Relaxed structures from a DFT study of BNB adsorbed on Ir(211)

They can include metastable forms and reference structures, such as a clean host or a free molecule. Learned potentials proposed many of the starting structures, and made any amorphous part.

A slab (B2Ir72N), relaxed in rev-vdW-DF2 with the first 36 atoms held:
75
Lattice="10.5678 0 0 -2.1136 10.3543 0 0 0 22.5" pbc="T T F"
Ir 9.511 0.863 6
Ir 7.397 2.589 6
Ir 5.284 4.314 6
Ir 3.17 6.04 6
Ir 1.057 7.766 6
Ir -1.057 9.492 6
Ir 3.523 0 6.788
Ir 1.409 1.726 6.788
Ir -0.705 3.451 6.788
Ir 7.75 5.177 6.788
Ir 5.636 6.903 6.788
Ir 3.523 8.629 6.788
Ir 5.988 0.863 7.575
Ir 3.875 2.589 7.575
Ir 1.761 4.314 7.575
Ir -0.352 6.04 7.575
Ir 8.102 7.766 7.575
Ir 5.988 9.492 7.575
Ir 0 0 8.363
Ir 8.454 1.726 8.363
Ir 6.341 3.451 8.363
Ir 4.227 5.177 8.363
Ir 2.114 6.903 8.363
Ir 0 8.629 8.363
Ir 2.466 0.863 9.151
Ir 0.352 2.589 9.151
Ir 8.806 4.314 9.151
Ir 6.693 6.04 9.151
Ir 4.579 7.766 9.151
Ir 2.466 9.492 9.151
Ir 7.045 0 9.938
Ir 4.932 1.726 9.938
Ir 2.818 3.451 9.938
Ir 0.705 5.177 9.938
Ir -1.409 6.903 9.938
Ir 7.045 8.629 9.938
Ir 9.503 0.849 10.712
Ir 7.39 2.582 10.713
Ir 5.273 4.287 10.707
Ir 3.169 6.015 10.692
Ir 1.039 7.758 10.699
Ir -1.077 9.478 10.712
Ir 1.392 1.702 11.468
Ir 9.843 3.423 11.456
Ir 7.729 5.153 11.46
Ir 5.597 6.868 11.481
Ir 3.509 8.613 11.469
Ir 1.395 10.328 11.465
Ir 6.003 0.872 12.247
Ir 1.761 4.312 12.246
Ir 5.992 9.523 12.244
Ir 3.881 2.591 12.257
Ir -0.36 6.039 12.254
Ir 8.095 7.774 12.252
Ir 2.074 6.894 12.982
Ir 6.338 3.455 13.148
Ir -0.035 8.621 13.118
Ir -0.005 0.02 13.152
Ir 8.447 1.736 13.17
Ir 4.242 5.195 13.257
Ir 2.452 0.791 13.782
Ir 0.348 2.589 13.785
Ir 8.823 4.315 13.784
Ir 6.697 6.034 13.788
Ir 4.619 7.781 13.861
Ir 2.419 9.485 13.907
Ir 4.859 1.653 14.5
Ir 2.774 3.345 14.527
Ir 9.097 6.852 14.499
Ir 7.015 8.578 14.503
Ir 4.901 10.34 14.511
Ir 0.664 5.184 14.572
B 2.732 7.672 14.93
B 2.954 5.335 15.008
N 2.309 6.462 15.572

A slab (B2Ir72N), relaxed in rev-vdW-DF2 with the first 36 atoms held:
75
Lattice="10.5678 0 0 -2.1136 10.3543 0 0 0 22.5" pbc="T T F"
Ir 9.511 0.863 6
Ir 7.397 2.589 6
Ir 5.284 4.314 6
Ir 3.17 6.04 6
Ir 1.057 7.766 6
Ir -1.057 9.492 6
Ir 3.523 0 6.788
Ir 1.409 1.726 6.788
Ir -0.705 3.451 6.788
Ir 7.75 5.177 6.788
Ir 5.636 6.903 6.788
Ir 3.523 8.629 6.788
Ir 5.988 0.863 7.575
Ir 3.875 2.589 7.575
Ir 1.761 4.314 7.575
Ir -0.352 6.04 7.575
Ir 8.102 7.766 7.575
Ir 5.988 9.492 7.575
Ir 0 0 8.363
Ir 8.454 1.726 8.363
Ir 6.341 3.451 8.363
Ir 4.227 5.177 8.363
Ir 2.114 6.903 8.363
Ir 0 8.629 8.363
Ir 2.466 0.863 9.151
Ir 0.352 2.589 9.151
Ir 8.806 4.314 9.151
Ir 6.693 6.04 9.151
Ir 4.579 7.766 9.151
Ir 2.466 9.492 9.151
Ir 7.045 0 9.938
Ir 4.932 1.726 9.938
Ir 2.818 3.451 9.938
Ir 0.705 5.177 9.938
Ir -1.409 6.903 9.938
Ir 7.045 8.629 9.938
Ir 9.494 0.84 10.716
Ir 7.378 2.568 10.716
Ir 5.267 4.297 10.716
Ir 3.16 6.02 10.71
Ir 1.039 7.751 10.711
Ir -1.07 9.471 10.716
Ir 1.385 1.698 11.456
Ir 9.837 3.419 11.464
Ir 7.727 5.148 11.456
Ir 5.617 6.871 11.46
Ir 3.504 8.606 11.457
Ir 1.382 10.329 11.46
Ir 1.753 4.298 12.231
Ir -0.367 6.029 12.231
Ir 5.993 0.88 12.252
Ir 3.866 2.598 12.258
Ir 8.113 7.759 12.258
Ir 6.004 9.499 12.252
Ir 8.458 1.731 13.126
Ir 6.316 3.459 13.14
Ir 2.171 6.974 13.086
Ir -2.101 10.332 13.14
Ir 4.225 5.224 13.254
Ir 0.046 8.636 13.253
Ir 2.444 0.843 13.782
Ir 0.352 2.522 13.769
Ir 8.742 4.301 13.768
Ir 6.679 6.014 13.782
Ir 4.657 7.813 13.801
Ir 2.496 9.577 13.801
Ir 4.87 1.711 14.505
Ir 2.767 3.396 14.545
Ir 9.115 6.842 14.545
Ir 7.043 8.565 14.504
Ir 4.907 10.324 14.499
Ir 0.529 4.962 14.568
B 2.748 5.514 14.826
B 0.629 7.244 14.824
N 1.836 6.56 15.243

A slab (B2Ir72N), relaxed in rev-vdW-DF2 with the first 36 atoms held:
75
Lattice="10.5678 0 0 -2.1136 10.3543 0 0 0 22.5" pbc="T T F"
Ir 9.511 0.863 6
Ir 7.397 2.589 6
Ir 5.284 4.314 6
Ir 3.17 6.04 6
Ir 1.057 7.766 6
Ir -1.057 9.492 6
Ir 3.523 0 6.788
Ir 1.409 1.726 6.788
Ir -0.705 3.451 6.788
Ir 7.75 5.177 6.788
Ir 5.636 6.903 6.788
Ir 3.523 8.629 6.788
Ir 5.988 0.863 7.575
Ir 3.875 2.589 7.575
Ir 1.761 4.314 7.575
Ir -0.352 6.04 7.575
Ir 8.102 7.766 7.575
Ir 5.988 9.492 7.575
Ir 0 0 8.363
Ir 8.454 1.726 8.363
Ir 6.341 3.451 8.363
Ir 4.227 5.177 8.363
Ir 2.114 6.903 8.363
Ir 0 8.629 8.363
Ir 2.466 0.863 9.151
Ir 0.352 2.589 9.151
Ir 8.806 4.314 9.151
Ir 6.693 6.04 9.151
Ir 4.579 7.766 9.151
Ir 2.466 9.492 9.151
Ir 7.045 0 9.938
Ir 4.932 1.726 9.938
Ir 2.818 3.451 9.938
Ir 0.705 5.177 9.938
Ir -1.409 6.903 9.938
Ir 7.045 8.629 9.938
Ir 9.5 0.841 10.715
Ir 7.399 2.564 10.694
Ir 5.264 4.304 10.695
Ir 3.146 6.023 10.715
Ir 1.046 7.753 10.716
Ir -1.068 9.482 10.713
Ir 1.389 1.707 11.466
Ir 9.836 3.433 11.47
Ir 7.737 5.157 11.475
Ir 5.615 6.865 11.469
Ir 3.5 8.604 11.457
Ir 1.386 10.33 11.456
Ir 8.129 7.78 12.242
Ir 5.99 0.86 12.251
Ir 3.877 2.594 12.259
Ir 1.764 4.315 12.268
Ir -0.351 6.05 12.254
Ir 5.999 9.49 12.253
Ir 6.329 3.415 13.002
Ir 8.454 1.694 13.121
Ir 4.21 5.196 13.113
Ir 0.016 0.006 13.159
Ir 2.105 6.907 13.151
Ir 0 8.629 13.172
Ir 2.459 0.864 13.783
Ir 0.305 2.577 13.783
Ir 6.669 6.07 13.848
Ir 4.572 7.76 13.78
Ir 2.456 9.487 13.778
Ir 8.785 4.27 13.917
Ir 0.645 5.101 14.506
Ir 9.129 6.865 14.512
Ir 6.992 8.576 14.501
Ir 4.882 10.279 14.497
Ir 4.942 1.653 14.571
Ir 2.783 3.414 14.565
B 6.85 4.245 14.943
B 4.551 3.646 15.486
N 5.882 3.668 15.797

A slab (B2Ir72N), relaxed in rev-vdW-DF2 with the first 36 atoms held:
75
Lattice="10.5678 0 0 -2.1136 10.3543 0 0 0 22.5" pbc="T T F"
Ir 9.511 0.863 6
Ir 7.397 2.589 6
Ir 5.284 4.314 6
Ir 3.17 6.04 6
Ir 1.057 7.766 6
Ir -1.057 9.492 6
Ir 3.523 0 6.788
Ir 1.409 1.726 6.788
Ir -0.705 3.451 6.788
Ir 7.75 5.177 6.788
Ir 5.636 6.903 6.788
Ir 3.523 8.629 6.788
Ir 5.988 0.863 7.575
Ir 3.875 2.589 7.575
Ir 1.761 4.314 7.575
Ir -0.352 6.04 7.575
Ir 8.102 7.766 7.575
Ir 5.988 9.492 7.575
Ir 0 0 8.363
Ir 8.454 1.726 8.363
Ir 6.341 3.451 8.363
Ir 4.227 5.177 8.363
Ir 2.114 6.903 8.363
Ir 0 8.629 8.363
Ir 2.466 0.863 9.151
Ir 0.352 2.589 9.151
Ir 8.806 4.314 9.151
Ir 6.693 6.04 9.151
Ir 4.579 7.766 9.151
Ir 2.466 9.492 9.151
Ir 7.045 0 9.938
Ir 4.932 1.726 9.938
Ir 2.818 3.451 9.938
Ir 0.705 5.177 9.938
Ir -1.409 6.903 9.938
Ir 7.045 8.629 9.938
Ir 9.487 0.847 10.707
Ir 7.393 2.58 10.713
Ir 5.272 4.304 10.712
Ir 3.161 6.017 10.712
Ir 1.052 7.746 10.699
Ir -1.081 9.485 10.692
Ir 1.383 1.68 11.481
Ir 9.844 3.426 11.46
Ir 7.726 5.152 11.456
Ir 5.616 6.881 11.468
Ir 3.5 8.61 11.465
Ir 1.396 10.338 11.469
Ir 5.994 0.879 12.247
Ir 3.905 2.598 12.244
Ir 8.1 7.765 12.246
Ir 1.77 4.309 12.252
Ir -0.352 6.032 12.254
Ir 5.99 9.498 12.257
Ir -0.002 8.588 12.982
Ir 8.459 1.724 13.148
Ir 2.113 6.867 13.118
Ir 6.352 3.446 13.17
Ir 4.248 5.176 13.152
Ir 0.015 0.018 13.258
Ir 0.345 2.592 13.788
Ir 8.803 4.33 13.784
Ir 6.694 6.036 13.785
Ir 4.512 7.738 13.782
Ir 2.474 0.905 13.861
Ir 2.468 9.445 13.908
Ir 4.924 1.693 14.512
Ir 2.774 3.412 14.503
Ir 0.667 5.106 14.5
Ir 6.95 8.564 14.528
Ir 4.875 10.269 14.5
Ir -1.395 6.865 14.572
B 0.63 9.39 14.93
B -1.705 9.138 15.009
N -0.469 8.732 15.572

A slab (B2Ir72N), relaxed in rev-vdW-DF2 with the first 36 atoms held:
75
Lattice="10.5678 0 0 -2.1136 10.3543 0 0 0 22.5" pbc="T T F"
Ir 9.511 0.863 6
Ir 7.397 2.589 6
Ir 5.284 4.314 6
Ir 3.17 6.04 6
Ir 1.057 7.766 6
Ir -1.057 9.492 6
Ir 3.523 0 6.788
Ir 1.409 1.726 6.788
Ir -0.705 3.451 6.788
Ir 7.75 5.177 6.788
Ir 5.636 6.903 6.788
Ir 3.523 8.629 6.788
Ir 5.988 0.863 7.575
Ir 3.875 2.589 7.575
Ir 1.761 4.314 7.575
Ir -0.352 6.04 7.575
Ir 8.102 7.766 7.575
Ir 5.988 9.492 7.575
Ir 0 0 8.363
Ir 8.454 1.726 8.363
Ir 6.341 3.451 8.363
Ir 4.227 5.177 8.363
Ir 2.114 6.903 8.363
Ir 0 8.629 8.363
Ir 2.466 0.863 9.151
Ir 0.352 2.589 9.151
Ir 8.806 4.314 9.151
Ir 6.693 6.04 9.151
Ir 4.579 7.766 9.151
Ir 2.466 9.492 9.151
Ir 7.045 0 9.938
Ir 4.932 1.726 9.938
Ir 2.818 3.451 9.938
Ir 0.705 5.177 9.938
Ir -1.409 6.903 9.938
Ir 7.045 8.629 9.938
Ir 9.493 0.851 10.713
Ir 7.387 2.571 10.706
Ir 5.255 4.305 10.685
Ir 3.15 6.025 10.713
Ir 1.053 7.762 10.703
Ir -1.078 9.474 10.717
Ir 1.383 1.698 11.468
Ir 9.843 3.43 11.475
Ir 7.743 5.155 11.457
Ir 5.607 6.87 11.464
Ir 3.503 8.604 11.453
Ir 1.384 10.326 11.46
Ir 3.865 2.577 12.232
Ir -0.333 6.059 12.239
Ir 8.113 7.775 12.25
Ir 5.99 0.842 12.252
Ir 1.767 4.311 12.264
Ir 5.992 9.509 12.259
Ir 6.343 3.498 13.01
Ir 10.553 0.011 13.14
Ir 2.113 6.877 13.144
Ir -0.003 8.629 13.135
Ir 8.425 1.712 13.309
Ir 4.273 5.207 13.265
Ir 2.438 0.86 13.782
Ir 0.345 2.553 13.791
Ir 6.727 6.117 13.793
Ir 4.56 7.765 13.781
Ir 2.448 9.436 13.769
Ir 8.835 4.309 13.912
Ir 2.79 3.401 14.547
Ir 0.674 5.094 14.503
Ir 9.13 6.858 14.5
Ir 6.995 8.597 14.505
Ir 4.85 10.232 14.528
Ir 4.834 1.524 14.568
B 7.463 3.006 14.797
B 4.857 3.831 14.845
N 6.074 3.141 15.213
